Relaxed point defects in SiGe2 (Imma)

Each is one defect in a periodic cell, named by the atoms that it adds and removes. Nearby atoms may have rearranged, and its site needn't be the most stable one. Unless it was free, the lattice is the bulk crystal's, which may come from another functional.

One interstitial Si atom (Ge32Si17, charge -2), loosely relaxed in r2SCAN:
49
Lattice="0 -7.9029 5.5904 0 7.9029 5.5904 -11.8572 0 0" pbc="T T T"
Ge -9.939 1.026 1.986
Si -5.841 1.046 2.041
Ge -1.93 1.01 2.091
Ge -10.019 -0.982 3.348
Si -5.862 -0.919 3.275
Ge -1.941 -1.01 3.484
Ge -9.916 2.903 3.544
Si -5.875 2.88 3.513
Ge -1.911 2.984 3.501
Ge -7.899 -0.889 4.481
Ge -7.887 -4.988 4.727
Ge -3.987 -4.964 4.734
Ge -4.008 -0.995 4.8
Si -0.025 -4.92 4.871
Si -11.854 -1.015 4.895
Ge -7.856 2.88 4.883
Ge -3.93 2.922 4.883
Si -0.001 2.928 4.93
Si -0.047 6.931 4.972
Si -6.895 -2.92 5.245
Si -0.045 -6.867 6.211
Si -11.848 -2.971 6.233
Ge -4.111 -3.008 6.209
Si -11.85 0.951 6.216
Si -0.001 4.918 6.215
Ge -7.841 -6.874 6.284
Ge -3.909 -6.851 6.256
Ge -7.863 0.817 6.272
Ge -3.917 0.932 6.289
Ge -7.848 4.924 6.255
Ge -3.988 4.937 6.264
Ge -7.864 -2.068 7.256
Ge -1.981 -2.99 7.588
Ge -9.924 0.918 7.635
Si -5.871 0.885 7.64
Ge -9.913 4.894 7.592
Ge -1.937 4.931 7.61
Ge -1.901 0.922 7.66
Si -5.922 4.914 7.7
Ge -10.006 -3.023 7.764
Si -5.801 -3.049 7.924
Si -5.928 2.863 8.912
Ge -9.946 2.921 9.035
Ge -1.931 2.96 9.021
Si -5.867 -1.001 9.059
Ge -1.933 -1.044 9.096
Ge -9.993 -1 9.165
Ge -7.864 -0.975 10.427
Ge -3.955 -0.944 10.469

One interstitial Si atom (Ge32Si17, charge -1, atomic moments summing to 0.4 μB), relaxed in r2SCAN:
49
Lattice="0 -7.9029 5.5904 0 7.9029 5.5904 -11.8572 0 0" pbc="T T T"
Ge -9.923 0.998 2.019
Si -5.865 0.993 2.07
Ge -1.944 1 2.068
Si -5.881 -0.992 3.345
Ge -9.977 -1.006 3.408
Si -5.905 2.919 3.429
Ge -1.931 -1.011 3.46
Ge -9.933 2.915 3.526
Ge -1.924 2.959 3.502
Ge -7.881 -0.906 4.64
Ge -7.876 -5.015 4.745
Ge -3.969 -4.978 4.758
Ge -3.973 -1.011 4.8
Ge -3.97 2.948 4.845
Ge -7.864 2.951 4.83
Si -0.002 -4.942 4.892
Si -0.004 -1.011 4.892
Si -0.007 2.932 4.93
Si -0.071 6.934 4.974
Si -6.806 -3.003 5.319
Si -0.031 -6.889 6.237
Si -11.848 -2.971 6.216
Ge -3.945 -3.011 6.224
Ge -3.943 0.945 6.248
Si -11.852 0.955 6.215
Si -0.005 4.919 6.224
Ge -7.841 -6.903 6.295
Ge -3.945 -6.894 6.253
Ge -7.867 0.947 6.269
Ge -7.846 4.935 6.261
Ge -3.986 4.939 6.256
Ge -7.931 -1.957 7.232
Ge -1.911 -2.989 7.639
Ge -9.931 0.942 7.641
Si -5.876 0.908 7.63
Ge -1.921 0.938 7.63
Ge -9.906 4.903 7.6
Ge -1.942 4.911 7.619
Si -5.795 -3.031 7.745
Si -5.914 4.894 7.685
Ge -10.031 -3.003 7.756
Si -5.914 2.865 8.928
Si -5.933 -1.021 8.994
Ge -9.937 2.936 9.047
Ge -1.914 2.937 9.038
Ge -1.951 -1.015 9.089
Ge -10.019 -0.983 9.173
Ge -7.883 -0.98 10.432
Ge -3.998 -0.973 10.429
